Relaxed structures from a DFT study of the etch step (*N)2(*NH)Si(NH2) + HF(g) → (*N)2(*NH)SiF + NH3(g) (HF replacing NH2, with a neighbouring group of the surface as the proton's relay) on amorphous Si3N4 with 4.3 NH2 and 4.3 NH per nm²

They can include metastable forms, forms that only their symmetry keeps from distorting, and reference structures, such as a clean host or a free molecule. Many lattices were held, and may come from another functional. Learned potentials proposed many of the starting structures, and made any amorphous part.

A slab (1 F, 26 H, 45 N and 31 Si atoms), relaxed in r2SCAN+rVV10 with the first 39 atoms held:
103
Lattice="10.7284 0 0 0.5929 10.8538 0 0 0 25" pbc="T T F"
H 2.188 4.547 6
H 5.754 2.33 6.18
H 10.494 4.261 6.169
H 3.997 7.335 6.398
H 6.981 8.052 6.418
H 3.483 2.948 6.589
H 6.258 10.457 6.727
H 5.228 4.859 6.786
Si 1.007 4.577 6.898
H 1.956 8.568 7.009
H 10.335 1.802 7.179
N 3.734 6.919 7.282
Si 5.192 1.868 7.478
N 3.711 2.662 7.536
N 8.811 6.255 7.483
H 2.967 10.382 7.474
N 5.474 0.144 7.553
H 8.732 0.884 7.606
H 11.187 8.916 7.608
N 0.959 6.191 7.706
Si 7.428 7.49 7.714
N 8.138 0.096 7.828
Si 4.791 5.75 7.882
Si 2.231 7.385 7.867
N 10.335 8.554 8.019
N 1.193 3.546 8.275
Si 10.277 6.88 8.401
N 3.258 10.443 8.433
Si 10.619 2.415 8.501
N 6.178 6.616 8.522
Si 6.697 0.455 8.707
N 6.376 2.136 8.839
Si 2.889 3.427 8.774
Si 9.291 9.658 8.783
Si 8.696 4.95 8.914
N 7.897 8.588 8.904
N 9.094 3.269 8.985
N 3.942 4.813 9.137
N 2.371 7.853 9.543
Si 2.259 0.795 9.619
N 0.538 1.142 9.568
Si 3.483 9.26 9.628
Si 7.495 3.032 9.822
N 9.804 5.955 9.782
N 7.271 4.741 9.887
N 3.081 2.264 9.998
N 4.977 8.626 9.997
Si 6.636 8.918 10.039
Si 6.427 6.202 10.217
N 7.102 10.532 10.345
N 9.643 10.518 10.315
Si 3.922 5.093 10.825
N 3.417 10.554 10.808
Si 10.516 0.278 10.905
Si 1.961 7.07 11.097
N 7.031 7.594 11.101
N 5.013 6.281 11.249
N 2.301 5.347 11.277
N 7.76 2.445 11.434
Si 10.039 5.744 11.448
Si 8.429 10.324 11.512
Si 3.636 2.45 11.629
N 4.636 3.792 11.638
Si 4.7 7.945 11.614
N 0.96 9.697 11.621
N 11.103 7.067 11.723
N 10.531 4.107 11.816
N 3.03 7.99 12.147
N 4.729 1.26 12.208
N 10.45 1.366 12.276
Si 9.409 2.792 12.289
Si 4.36 10.699 12.264
Si 6.433 1.724 12.448
Si 1.452 4.266 12.395
Si 10.638 8.571 12.416
N 8.96 8.86 12.374
H 4.974 4.079 12.55
N 8.722 6.018 12.497
Si 7.924 7.501 12.542
N 2.207 2.691 12.575
N 5.254 9.278 12.59
Si 2.133 9.365 12.849
N 7.364 0.38 12.894
Si 1.246 1.403 13.228
H 8.601 5.301 13.214
N 2.93 10.836 13.319
H 5.762 9.114 13.454
F 6.257 2.717 13.71
H 7.826 10.669 13.722
N 8.933 3.316 13.857
N 1.487 5.044 13.933
N 0.857 8.78 13.875
H 2.054 5.875 14.021
N 7.04 7.639 14.034
H 8.175 2.865 14.347
H 6.434 6.859 14.267
H 9.724 3.462 14.475
H 0.961 8.045 14.563
N 0.737 1.85 14.816
H 1.546 4.46 14.755
H 7.64 7.814 14.833
H 10.631 1.367 15.128
H 1.456 1.73 15.521

A slab (1 F, 26 H, 45 N and 31 Si atoms), relaxed in r2SCAN+rVV10 with the first 39 atoms held:
103
Lattice="10.7284 0 0 0.5929 10.8538 0 0 0 25" pbc="T T F"
H 2.188 4.547 6
H 5.754 2.33 6.18
H 10.494 4.261 6.169
H 3.997 7.335 6.398
H 6.981 8.052 6.418
H 3.483 2.948 6.589
H 6.258 10.457 6.727
H 5.228 4.859 6.786
Si 1.007 4.577 6.898
H 1.956 8.568 7.009
H 10.335 1.802 7.179
N 3.734 6.919 7.282
Si 5.192 1.868 7.478
N 3.711 2.662 7.536
N 8.811 6.255 7.483
H 2.967 10.382 7.474
N 5.474 0.144 7.553
H 8.732 0.884 7.606
H 11.187 8.916 7.608
N 0.959 6.191 7.706
Si 7.428 7.49 7.714
N 8.138 0.096 7.828
Si 4.791 5.75 7.882
Si 2.231 7.385 7.867
N 10.335 8.554 8.019
N 1.193 3.546 8.275
Si 10.277 6.88 8.401
N 3.258 10.443 8.433
Si 10.619 2.415 8.501
N 6.178 6.616 8.522
Si 6.697 0.455 8.707
N 6.376 2.136 8.839
Si 2.889 3.427 8.774
Si 9.291 9.658 8.783
Si 8.696 4.95 8.914
N 7.897 8.588 8.904
N 9.094 3.269 8.985
N 3.942 4.813 9.137
N 2.371 7.853 9.543
Si 2.261 0.796 9.619
N 0.54 1.143 9.566
Si 3.483 9.261 9.629
Si 7.497 3.03 9.824
N 9.8 5.964 9.781
N 7.275 4.741 9.894
N 3.081 2.266 10.001
N 4.979 8.626 9.997
Si 6.637 8.918 10.041
Si 6.426 6.202 10.217
N 7.104 10.532 10.344
N 9.647 10.523 10.315
Si 3.926 5.089 10.825
N 3.421 10.556 10.806
Si 10.525 0.277 10.91
Si 1.966 7.063 11.104
N 7.032 7.592 11.102
N 5.012 6.282 11.249
N 2.305 5.336 11.286
N 7.768 2.432 11.431
Si 10.028 5.746 11.44
Si 8.432 10.328 11.51
Si 3.646 2.453 11.628
N 4.655 3.789 11.626
Si 4.7 7.946 11.614
N 0.959 9.68 11.607
N 10.514 4.108 11.793
N 11.109 7.048 11.751
N 3.032 7.991 12.144
N 4.732 1.26 12.211
N 10.481 1.363 12.283
Si 9.419 2.772 12.289
Si 4.359 10.7 12.267
Si 1.424 4.243 12.375
Si 10.638 8.57 12.417
N 8.96 8.858 12.37
Si 6.437 1.722 12.451
H 5.007 4.075 12.533
N 8.731 6.026 12.513
Si 7.92 7.505 12.546
N 2.226 2.713 12.584
N 5.258 9.28 12.586
Si 2.134 9.366 12.838
N 7.37 0.378 12.897
H 8.544 5.271 13.175
Si 1.284 1.416 13.279
N 2.926 10.827 13.312
H 5.739 9.11 13.465
F 6.269 2.723 13.704
H 7.825 10.664 13.722
N 8.94 3.328 13.845
N 0.854 8.801 13.872
N 1.314 4.857 14
N 7.042 7.644 14.039
H 0.896 5.778 14.076
H 6.469 6.849 14.301
H 8.26 2.818 14.389
H 9.732 3.594 14.42
H 2.189 4.859 14.514
H 0.964 8.133 14.621
H 7.631 7.877 14.83
N 0.946 1.84 14.891
H 0.901 2.825 15.115
H 0.303 1.29 15.44

A slab (1 F, 26 H, 45 N and 31 Si atoms), relaxed in r2SCAN+rVV10 with the first 39 atoms held:
103
Lattice="10.7284 0 0 0.5929 10.8538 0 0 0 25" pbc="T T F"
H 2.188 4.547 6
H 5.754 2.33 6.18
H 10.494 4.261 6.169
H 3.997 7.335 6.398
H 6.981 8.052 6.418
H 3.483 2.948 6.589
H 6.258 10.457 6.727
H 5.228 4.859 6.786
Si 1.007 4.577 6.898
H 1.956 8.568 7.009
H 10.335 1.802 7.179
N 3.734 6.919 7.282
Si 5.192 1.868 7.478
N 3.711 2.662 7.536
N 8.811 6.255 7.483
H 2.967 10.382 7.474
N 5.474 0.144 7.553
H 8.732 0.884 7.606
H 11.187 8.916 7.608
N 0.959 6.191 7.706
Si 7.428 7.49 7.714
N 8.138 0.096 7.828
Si 4.791 5.75 7.882
Si 2.231 7.385 7.867
N 10.335 8.554 8.019
N 1.193 3.546 8.275
Si 10.277 6.88 8.401
N 3.258 10.443 8.433
Si 10.619 2.415 8.501
N 6.178 6.616 8.522
Si 6.697 0.455 8.707
N 6.376 2.136 8.839
Si 2.889 3.427 8.774
Si 9.291 9.658 8.783
Si 8.696 4.95 8.914
N 7.897 8.588 8.904
N 9.094 3.269 8.985
N 3.942 4.813 9.137
N 2.371 7.853 9.543
Si 2.26 0.795 9.619
N 0.538 1.142 9.567
Si 3.483 9.26 9.628
Si 7.495 3.032 9.822
N 9.802 5.959 9.783
N 7.271 4.74 9.887
N 3.079 2.265 10.001
N 4.977 8.626 9.998
Si 6.636 8.917 10.039
Si 6.426 6.201 10.217
N 7.102 10.532 10.345
N 9.644 10.518 10.314
Si 3.919 5.093 10.825
N 3.419 10.555 10.807
Si 10.517 0.276 10.904
Si 1.961 7.068 11.097
N 7.031 7.593 11.101
N 5.011 6.281 11.247
N 2.295 5.344 11.268
N 7.761 2.443 11.433
Si 10.038 5.742 11.447
Si 8.429 10.325 11.512
Si 3.634 2.45 11.633
N 4.631 3.794 11.643
Si 4.699 7.943 11.614
N 0.96 9.692 11.618
N 11.106 7.06 11.737
N 10.532 4.106 11.808
N 3.03 7.989 12.147
N 4.731 1.261 12.209
N 10.451 1.365 12.274
Si 9.412 2.792 12.287
Si 4.363 10.699 12.262
Si 6.435 1.726 12.449
Si 1.452 4.263 12.394
Si 10.638 8.571 12.418
N 8.959 8.859 12.373
N 8.721 6.016 12.497
Si 7.924 7.499 12.542
N 2.205 2.689 12.583
H 4.964 4.085 12.556
N 5.256 9.277 12.588
Si 2.136 9.366 12.846
N 7.366 0.38 12.895
Si 1.244 1.397 13.234
H 8.597 5.296 13.211
N 2.934 10.835 13.318
H 5.756 9.11 13.457
F 6.263 2.719 13.71
H 7.819 10.666 13.719
N 8.942 3.319 13.855
N 1.5 5.015 13.938
N 0.855 8.793 13.875
H 1.85 5.958 14.02
N 7.045 7.639 14.036
H 6.455 6.851 14.281
H 8.202 2.856 14.36
H 9.736 3.501 14.46
H 0.948 8.096 14.601
N 0.732 1.816 14.825
H 1.678 4.455 14.757
H 7.645 7.835 14.83
H 10.594 1.373 15.109
H 1.43 1.643 15.539
